Relaxed structures from a DFT study of Mg on Ga's site at the As core of the Lomer edge dislocation in GaAs (F-43m)

They can include metastable forms and reference structures, such as a clean host or a free molecule. Learned potentials proposed many of the starting structures, and made any amorphous part.

The defect in the dipole's cell (As280Ga279Mg, charge -1), relaxed in r2SCAN:
560
Lattice="19.9079 -20.1493 -2.0116 19.9108 20.1493 1.9971 0 0 16.0337" pbc="T T T"
Ga 19.96 -18 -0.007
As 22.052 -16.563 -0.008
As 18.087 -16.502 -0.008
Ga 24.437 -12.281 -0.009
Ga 20.446 -12.246 -0.008
Ga 16.547 -12.144 -0.006
Ga 12.631 -11.983 -0.005
As 26.513 -10.883 -0.009
As 18.533 -10.755 -0.007
As 22.457 -10.81 -0.009
As 10.615 -10.678 -0.004
As 14.638 -10.682 -0.006
Ga 8.633 -6.678 -0.003
Ga 12.598 -6.677 -0.005
Ga 16.498 -6.566 -0.006
Ga 20.369 -6.476 -0.009
Ga 24.39 -6.461 -0.009
Ga 28.5 -6.378 -0.032
Ga 32.55 -6.378 -0.034
As 10.615 -5.365 -0.004
As 6.728 -5.227 -0.003
As 14.503 -5.227 -0.005
As 18.353 -5.039 -0.007
As 22.317 -5.028 -0.007
As 26.364 -4.973 -0.002
As 34.686 -4.974 -0.004
As 30.525 -4.896 -0.02
Ga 9.399 -1.241 -0.004
Ga 11.832 -1.241 -0.004
Ga 5.559 -0.822 -0.002
Ga 15.671 -0.822 -0.007
Ga 1.552 -0.741 -0.001
Ga 19.68 -0.741 -0.008
Ga 23.708 -0.696 -0.009
Ga 37.343 -0.696 -0.014
Ga 27.747 -0.601 -0.003
Ga 33.303 -0.601 -0.005
As 19.57 -19.399 1.998
Ga 18.299 -15.09 1.998
Ga 22.264 -15.139 1.996
As 20.335 -13.669 1.997
As 24.35 -13.736 1.995
As 16.477 -13.521 1.998
Ga 18.533 -9.361 1.998
Ga 22.462 -9.362 1.995
Ga 26.513 -9.385 1.994
Ga 30.525 -9.39 1.993
Ga 10.615 -9.335 2
Ga 14.627 -9.336 1.998
As 8.606 -8.02 2.001
As 12.624 -8.02 1.999
As 16.578 -7.936 1.998
As 20.472 -7.9 1.996
As 24.468 -7.926 1.995
As 28.514 -7.867 1.994
Ga 10.615 -4.032 2
Ga 6.848 -3.865 2.001
Ga 14.384 -3.866 1.999
Ga 18.15 -3.625 1.997
Ga 22.107 -3.594 1.996
Ga 26.185 -3.492 1.994
Ga 34.865 -3.492 1.992
Mg 30.526 -3.224 1.993
As 8.793 -2.514 2
As 12.438 -2.516 2
As 5.128 -2.214 2.003
As 16.103 -2.214 1.998
As 20.03 -2.146 1.997
As 24.019 -2.114 1.996
As 37.031 -2.114 1.99
As 28.104 -1.956 1.994
As 32.946 -1.955 1.992
Ga 8.188 1.911 2.002
Ga 13.044 1.911 1.999
Ga 4.061 2.1 2.003
Ga 17.171 2.1 1.997
Ga 21.181 2.149 1.996
Ga 25.111 2.218 1.996
Ga 35.941 2.218 1.99
Ga 28.796 2.67 1.994
Ga 32.257 2.672 1.992
As 10.616 3.107 2.001
As 6.246 3.468 2.002
As 14.986 3.468 1.999
As 19.088 3.587 1.998
As 23.054 3.646 1.996
As 26.772 3.927 1.994
As 34.281 3.928 1.992
As 30.526 4.273 1.993
Ga 8.603 7.722 2
Ga 12.63 7.722 1.999
Ga 16.704 7.868 1.999
Ga 20.696 7.902 1.997
Ga 24.594 8.005 1.995
Ga 28.51 8.165 1.994
As 10.617 9.245 2.002
As 14.628 9.266 2
As 18.684 9.338 1.998
As 22.608 9.394 1.995
As 26.503 9.467 1.995
Ga 24.644 13.583 1.994
Ga 16.752 13.688 2
Ga 20.772 13.673 1.997
As 18.825 15.122 1.999
As 22.788 15.11 1.996
Ga 19.958 -18.001 4.003
As 22.051 -16.563 4
As 18.086 -16.502 4.005
Ga 24.437 -12.281 3.999
Ga 20.445 -12.246 4.001
Ga 16.546 -12.144 4.003
Ga 12.631 -11.983 4.003
As 26.513 -10.883 3.997
As 18.533 -10.755 4.002
As 22.457 -10.81 3.999
As 10.615 -10.677 4.004
As 14.638 -10.682 4.003
Ga 8.633 -6.678 4.005
Ga 12.598 -6.677 4.003
Ga 16.498 -6.566 4.003
Ga 20.369 -6.476 4.001
Ga 24.39 -6.461 3.998
Ga 28.501 -6.377 4.019
Ga 32.55 -6.378 4.018
As 10.615 -5.365 4.004
As 6.728 -5.227 4.005
As 14.503 -5.227 4.003
As 18.353 -5.039 4.001
As 22.317 -5.028 3.999
As 26.364 -4.973 3.99
As 34.686 -4.973 3.988
As 30.526 -4.896 4.007
Ga 9.399 -1.24 4.004
Ga 11.832 -1.241 4.005
Ga 5.559 -0.822 4.007
Ga 15.671 -0.822 4.002
Ga 1.552 -0.741 4.008
Ga 19.68 -0.741 4.002
Ga 23.707 -0.696 4
Ga 37.343 -0.696 3.995
Ga 27.746 -0.6 3.99
Ga 33.304 -0.6 3.989
As 7.755 0.529 4.006
As 13.476 0.529 4.003
As 3.686 0.696 4.008
As 17.544 0.697 4.001
As 21.569 0.75 4.001
As 25.583 0.842 4.011
As 35.469 0.843 4.005
As 29.278 1.329 3.998
As 31.775 1.331 3.996
Ga 10.616 4.636 4.005
Ga 6.407 4.912 4.006
Ga 14.825 4.912 4.003
Ga 18.877 5.01 4.002
Ga 22.842 5.058 4.002
Ga 26.679 5.3 3.998
Ga 34.373 5.301 3.996
Ga 30.526 5.571 3.997
As 8.583 6.215 4.005
As 12.649 6.215 4.004
As 16.79 6.413 4.003
As 20.806 6.48 4.002
As 24.664 6.628 3.999
As 28.516 6.832 3.998
As 32.536 6.833 3.996
Ga 14.629 10.764 4.003
Ga 18.68 10.786 4.002
Ga 22.609 10.788 4
Ga 26.514 10.813 3.999
As 16.673 12.223 4.003
As 20.669 12.249 4.001
As 24.563 12.214 3.999
As 12.628 12.282 4.004
Ga 22.992 16.524 4.001
Ga 19.035 16.555 4.002
As 21.111 18.004 4.001
As 19.557 -19.403 6.005
Ga 18.298 -15.091 6.008
Ga 22.262 -15.14 6.005
As 20.334 -13.669 6.006
As 24.349 -13.737 6.003
As 16.476 -13.521 6.007
Ga 18.532 -9.361 6.006
Ga 22.459 -9.364 6.003
Ga 26.501 -9.4 6.008
Ga 10.615 -9.335 6.008
Ga 14.627 -9.335 6.007
As 8.606 -8.02 6.01
As 12.624 -8.019 6.008
As 16.578 -7.935 6.007
As 20.471 -7.901 6.005
As 24.466 -7.928 6.001
As 28.502 -7.892 6.008
Ga 10.615 -4.032 6.008
Ga 6.845 -3.865 6.009
Ga 14.386 -3.865 6.008
Ga 18.159 -3.625 6.005
Ga 22.129 -3.595 6.002
Ga 26.224 -3.521 5.992
Ga 34.827 -3.521 5.99
Ga 30.525 -3.424 5.985
As 8.791 -2.514 6.008
As 12.439 -2.516 6.009
As 5.122 -2.215 6.011
As 16.108 -2.214 6.006
As 20.045 -2.147 6.004
As 24.054 -2.117 6.002
As 36.996 -2.117 5.997
As 28.215 -2.021 5.985
As 32.835 -2.021 5.984
Ga 8.187 1.91 6.01
Ga 13.045 1.911 6.007
Ga 4.06 2.099 6.013
Ga 17.172 2.1 6.006
Ga 21.183 2.148 6.006
Ga 25.111 2.217 6.013
Ga 35.941 2.218 6.007
Ga 28.794 2.674 5.995
Ga 32.258 2.675 5.994
As 10.616 3.107 6.008
As 6.245 3.468 6.01
As 14.987 3.468 6.007
As 19.09 3.586 6.006
As 23.055 3.646 6.009
As 26.77 3.929 6.003
As 34.282 3.929 6.001
As 30.526 4.274 6.002
Ga 8.603 7.722 6.01
Ga 12.631 7.722 6.009
Ga 16.704 7.868 6.006
Ga 20.697 7.902 6.006
Ga 24.595 8.005 6.004
Ga 28.51 8.166 6.002
As 10.617 9.245 6.008
As 14.628 9.266 6.006
As 18.684 9.338 6.006
As 22.609 9.394 6.004
As 26.503 9.467 6.003
Ga 24.644 13.583 6.003
Ga 16.752 13.688 6.006
Ga 20.772 13.673 6.006
As 18.825 15.122 6.004
As 22.788 15.11 6.004
Ga 19.952 -18.003 8.009
As 22.046 -16.566 8.008
As 18.075 -16.511 8.009
Ga 24.433 -12.286 8.009
Ga 20.445 -12.246 8.009
Ga 16.545 -12.144 8.011
Ga 12.631 -11.982 8.012
As 26.509 -10.891 8.009
As 18.532 -10.755 8.011
As 22.457 -10.811 8.008
As 10.615 -10.676 8.013
As 14.638 -10.681 8.011
Ga 8.632 -6.678 8.014
Ga 12.598 -6.677 8.012
Ga 16.499 -6.566 8.011
Ga 20.37 -6.476 8.009
Ga 24.383 -6.468 8.006
Ga 28.47 -6.385 8.005
Ga 32.58 -6.385 8.004
As 10.615 -5.365 8.013
As 6.727 -5.226 8.014
As 14.504 -5.227 8.012
As 18.355 -5.039 8.009
As 22.32 -5.027 8.007
As 26.359 -4.975 8.003
As 34.691 -4.975 8.001
As 30.525 -4.86 8.018
Ga 9.399 -1.24 8.013
Ga 11.833 -1.241 8.013
Ga 5.554 -0.823 8.015
Ga 15.676 -0.823 8.01
Ga 1.542 -0.743 8.016
Ga 19.69 -0.742 8.009
Ga 23.728 -0.7 8.006
Ga 37.323 -0.699 8.001
Ga 27.82 -0.633 7.995
Ga 33.231 -0.633 7.993
As 7.751 0.528 8.014
As 13.479 0.528 8.011
As 3.68 0.694 8.016
As 17.551 0.695 8.009
As 21.583 0.746 8.008
As 25.62 0.819 8.007
As 35.432 0.82 8.002
As 29.281 1.337 8.003
As 31.771 1.339 8.002
Ga 10.616 4.633 8.013
Ga 6.406 4.911 8.015
Ga 14.827 4.91 8.011
Ga 18.879 5.009 8.01
Ga 22.843 5.057 8.012
Ga 26.68 5.301 8.007
Ga 34.372 5.302 8.004
Ga 30.526 5.571 8.007
As 8.583 6.213 8.013
As 12.65 6.213 8.012
As 16.791 6.412 8.01
As 20.807 6.48 8.011
As 24.665 6.628 8.008
As 28.517 6.833 8.007
As 32.535 6.834 8.006
Ga 10.617 10.746 8.016
Ga 14.641 10.749 8.018
Ga 18.682 10.785 8.01
Ga 22.61 10.788 8.009
Ga 26.514 10.813 8.007
As 16.675 12.22 8.01
As 20.67 12.248 8.01
As 24.563 12.214 8.008
As 12.639 12.257 8.019
Ga 22.983 16.523 8.009
Ga 19.013 16.554 8.008
As 21.097 18.002 8.008
As 19.557 -19.403 10.014
Ga 18.297 -15.092 10.01
Ga 22.26 -15.143 10.012
As 20.333 -13.67 10.011
As 24.346 -13.741 10.011
As 16.476 -13.521 10.014
Ga 18.532 -9.361 10.014
Ga 22.459 -9.365 10.012
Ga 26.501 -9.397 10.011
Ga 10.615 -9.335 10.017
Ga 14.627 -9.335 10.015
As 8.606 -8.02 10.018
As 12.624 -8.019 10.016
As 16.578 -7.935 10.015
As 20.472 -7.9 10.013
As 24.466 -7.929 10.011
As 28.51 -7.881 10.01
Ga 10.615 -4.032 10.017
Ga 6.844 -3.865 10.018
Ga 14.387 -3.865 10.016
Ga 18.161 -3.625 10.014
Ga 22.133 -3.596 10.012
Ga 26.226 -3.524 10.011
Ga 34.825 -3.525 10.009
Ga 30.525 -3.369 10.009
As 8.791 -2.514 10.017
As 12.44 -2.516 10.017
As 5.121 -2.215 10.019
As 16.11 -2.215 10.014
As 20.049 -2.148 10.014
As 24.06 -2.117 10.012
As 36.99 -2.117 10.007
As 28.223 -2.023 10.011
As 32.827 -2.023 10.009
Ga 8.185 1.909 10.018
Ga 13.047 1.909 10.015
Ga 4.056 2.098 10.02
Ga 17.177 2.098 10.014
Ga 21.189 2.146 10.013
Ga 25.127 2.202 10.013
Ga 35.925 2.203 10.007
Ga 28.792 2.672 10.011
Ga 32.259 2.672 10.009
As 10.616 3.104 10.016
As 6.242 3.466 10.018
As 14.99 3.466 10.015
As 19.095 3.584 10.013
As 23.065 3.638 10.013
As 26.77 3.928 10.011
As 34.281 3.929 10.009
As 30.526 4.271 10.01
Ga 8.601 7.716 10.019
Ga 12.632 7.716 10.018
Ga 16.709 7.862 10.017
Ga 20.697 7.903 10.014
Ga 24.596 8.005 10.012
Ga 28.511 8.167 10.011
As 10.617 9.237 10.018
As 14.632 9.258 10.019
As 18.684 9.338 10.015
As 22.609 9.394 10.013
As 26.503 9.468 10.012
Ga 24.643 13.584 10.012
Ga 16.759 13.681 10.014
Ga 20.771 13.673 10.014
As 18.822 15.122 10.013
As 22.786 15.11 10.013
Ga 19.957 -18.002 12.016
As 22.05 -16.564 12.017
As 18.085 -16.503 12.014
Ga 24.433 -12.287 12.014
Ga 20.444 -12.247 12.016
Ga 16.546 -12.144 12.019
Ga 12.631 -11.983 12.02
As 26.509 -10.892 12.012
As 18.532 -10.756 12.018
As 22.456 -10.811 12.016
As 10.615 -10.678 12.021
As 14.638 -10.682 12.019
Ga 8.632 -6.678 12.022
Ga 12.598 -6.677 12.02
Ga 16.499 -6.566 12.019
Ga 20.37 -6.476 12.017
Ga 24.383 -6.468 12.017
Ga 28.47 -6.385 12.015
Ga 32.58 -6.385 12.014
As 10.615 -5.364 12.021
As 6.727 -5.226 12.022
As 14.504 -5.227 12.02
As 18.355 -5.038 12.018
As 22.32 -5.027 12.018
As 26.359 -4.975 12.018
As 34.691 -4.975 12.017
As 30.525 -4.86 11.999
Ga 9.399 -1.24 12.021
Ga 11.833 -1.241 12.021
Ga 5.554 -0.823 12.024
Ga 15.676 -0.823 12.019
Ga 1.541 -0.743 12.025
Ga 19.69 -0.743 12.018
Ga 23.728 -0.7 12.018
Ga 37.323 -0.699 12.013
Ga 27.82 -0.634 12.027
Ga 33.231 -0.633 12.024
As 7.751 0.528 12.023
As 13.479 0.528 12.02
As 3.679 0.694 12.024
As 17.551 0.695 12.018
As 21.583 0.746 12.017
As 25.62 0.819 12.018
As 35.432 0.82 12.012
As 29.281 1.337 12.017
As 31.771 1.338 12.016
Ga 10.616 4.631 12.021
Ga 6.404 4.908 12.022
Ga 14.828 4.908 12.019
Ga 18.881 5.007 12.017
Ga 22.844 5.057 12.014
Ga 26.68 5.301 12.016
Ga 34.371 5.301 12.013
Ga 30.526 5.571 12.013
As 8.582 6.209 12.021
As 12.65 6.209 12.02
As 16.794 6.407 12.019
As 20.808 6.479 12.016
As 24.665 6.627 12.015
As 28.517 6.833 12.014
As 32.535 6.834 12.012
Ga 10.617 10.744 12.021
Ga 14.641 10.752 12.02
Ga 18.683 10.783 12.019
Ga 22.609 10.788 12.017
Ga 26.514 10.813 12.016
As 16.675 12.22 12.02
As 20.669 12.249 12.018
As 24.563 12.214 12.016
As 12.632 12.268 12.021
Ga 22.981 16.523 12.017
Ga 19.009 16.553 12.019
As 21.093 18.001 12.017
As 19.57 -19.4 14.021
Ga 18.299 -15.091 14.021
Ga 22.263 -15.14 14.021
As 20.335 -13.669 14.021
As 24.35 -13.737 14.02
As 16.477 -13.521 14.023
Ga 18.532 -9.362 14.022
Ga 22.459 -9.364 14.02
Ga 26.501 -9.4 14.013
Ga 10.615 -9.335 14.025
Ga 14.627 -9.336 14.023
As 8.606 -8.02 14.026
As 12.624 -8.02 14.024
As 16.578 -7.936 14.023
As 20.471 -7.901 14.021
As 24.466 -7.929 14.021
As 28.502 -7.892 14.012
Ga 10.615 -4.032 14.026
Ga 6.845 -3.865 14.026
Ga 14.386 -3.865 14.025
Ga 18.159 -3.625 14.022
Ga 22.129 -3.596 14.023
Ga 26.224 -3.521 14.029
Ga 34.827 -3.521 14.027
Ga 30.525 -3.427 14.034
As 8.791 -2.514 14.025
As 12.439 -2.516 14.025
As 5.122 -2.215 14.028
As 16.108 -2.215 14.023
As 20.045 -2.148 14.023
As 24.054 -2.117 14.023
As 36.996 -2.117 14.018
As 28.216 -2.022 14.036
As 32.834 -2.022 14.034
Ga 8.186 1.909 14.027
Ga 13.045 1.909 14.024
Ga 4.059 2.099 14.028
Ga 17.173 2.099 14.021
Ga 21.183 2.148 14.02
Ga 25.111 2.217 14.013
Ga 35.94 2.217 14.007
Ga 28.794 2.673 14.026
Ga 32.258 2.675 14.024
As 10.616 3.105 14.025
As 6.244 3.467 14.027
As 14.988 3.466 14.024
As 19.091 3.585 14.022
As 23.055 3.645 14.018
As 26.77 3.928 14.019
As 34.282 3.929 14.016
As 30.526 4.274 14.017
Ga 8.601 7.716 14.024
Ga 12.632 7.716 14.023
Ga 16.709 7.862 14.021
Ga 20.698 7.901 14.021
Ga 24.595 8.004 14.02
Ga 28.511 8.166 14.019
As 10.616 9.237 14.024
As 14.632 9.257 14.021
As 18.685 9.337 14.023
As 22.609 9.394 14.02
As 26.503 9.467 14.02
Ga 24.643 13.584 14.02
Ga 16.759 13.681 14.025
Ga 20.771 13.673 14.022
As 18.822 15.122 14.023
As 22.786 15.11 14.022
As 7.754 0.529 16.031
As 13.476 0.529 16.028
As 3.686 0.696 16.033
As 17.545 0.696 16.026
As 21.57 0.749 16.025
As 25.583 0.842 16.015
As 35.468 0.843 16.009
As 29.278 1.328 16.023
As 31.776 1.331 16.022
Ga 10.616 4.634 16.029
Ga 6.406 4.911 16.031
Ga 14.826 4.91 16.028
Ga 18.878 5.009 16.026
Ga 22.842 5.058 16.024
Ga 26.679 5.3 16.024
Ga 34.373 5.3 16.021
Ga 30.526 5.571 16.023
As 8.583 6.213 16.031
As 12.649 6.213 16.029
As 16.791 6.412 16.028
As 20.806 6.48 16.026
As 24.664 6.628 16.024
As 28.516 6.832 16.023
As 32.536 6.832 16.021
Ga 10.617 10.746 16.026
Ga 14.641 10.749 16.022
Ga 18.683 10.784 16.027
Ga 22.61 10.788 16.024
Ga 26.514 10.812 16.024
As 16.675 12.22 16.029
As 20.67 12.248 16.026
As 24.563 12.214 16.024
As 12.639 12.257 16.023
Ga 22.983 16.523 16.026
Ga 19.013 16.554 16.029
As 21.097 18.002 16.026
